Relaxed structures: I4/mmm Bi2O2Se(101) on Pnma SnS(100)

2 cells of Bi2O2Se(101) on 3 of SnS(100), with [010] along [010]; the film is strained by +3.5% and +2.0% in the plane and −2.0% along its normal. The learned potential PET-MAD placed the film on the substrate, for up to three pairs of terminations. DFT then relaxed up to 6 Å on each side of the interface, with the rest of the substrate held and the rest of the film rigid, and the same atoms of each slab alone.

The strained slab of I4/mmm Bi2O2Se(101) alone (24 Bi, 24 O and 12 Se atoms), relaxed in r2SCAN+rVV10:
60
Lattice="3.9622 0 0 0 13.2777 0 0 0 33.6" pbc="T T F"
Bi 1.258 1.865 6.64
Bi 3.239 8.504 6.64
O 3.092 0.644 6.837
O 1.111 7.283 6.837
Se 2.991 3.808 7.7
Se 1.011 10.447 7.7
O 1.13 0.985 8.613
O 3.111 7.624 8.613
Bi 1.166 6.513 8.848
Bi 3.147 13.152 8.848
Bi 1.33 2.882 10.149
Bi 3.311 9.521 10.149
O 3.098 1.523 10.448
O 1.117 8.162 10.448
Se 3.052 5.015 11.38
Se 1.071 11.654 11.381
O 1.16 2.119 12.295
O 3.141 8.758 12.295
Bi 3.146 0.935 12.693
Bi 1.165 7.574 12.693
Bi 1.163 3.966 13.683
Bi 3.145 10.605 13.683
O 3.139 2.76 14.083
O 1.158 9.399 14.083
Se 3.133 6.351 14.999
Se 1.152 12.99 14.999
O 1.16 3.337 15.923
O 3.141 9.976 15.923
Bi 3.146 2.153 16.322
Bi 1.165 8.791 16.322
Bi 1.163 5.184 17.311
Bi 3.145 11.823 17.311
O 3.139 3.978 17.712
O 1.158 10.617 17.712
Se 1.152 0.93 18.627
Se 3.133 7.569 18.627
O 1.16 4.555 19.552
O 3.141 11.193 19.552
Bi 3.146 3.37 19.951
Bi 1.165 10.009 19.951
Bi 1.163 6.402 20.94
Bi 3.145 13.04 20.94
O 3.139 5.196 21.341
O 1.158 11.835 21.341
Se 1.152 2.148 22.256
Se 3.133 8.787 22.256
O 1.167 5.717 23.172
O 3.148 12.356 23.172
Bi 3.115 4.434 23.474
Bi 1.134 11.073 23.474
Bi 3.098 0.786 24.742
Bi 1.116 7.425 24.742
O 3.145 6.261 24.973
O 1.164 12.9 24.973
Se 1.301 3.417 25.858
Se 3.283 10.055 25.858
O 1.172 6.632 26.766
O 3.153 13.271 26.766
Bi 2.937 5.38 26.955
Bi 0.956 12.019 26.955
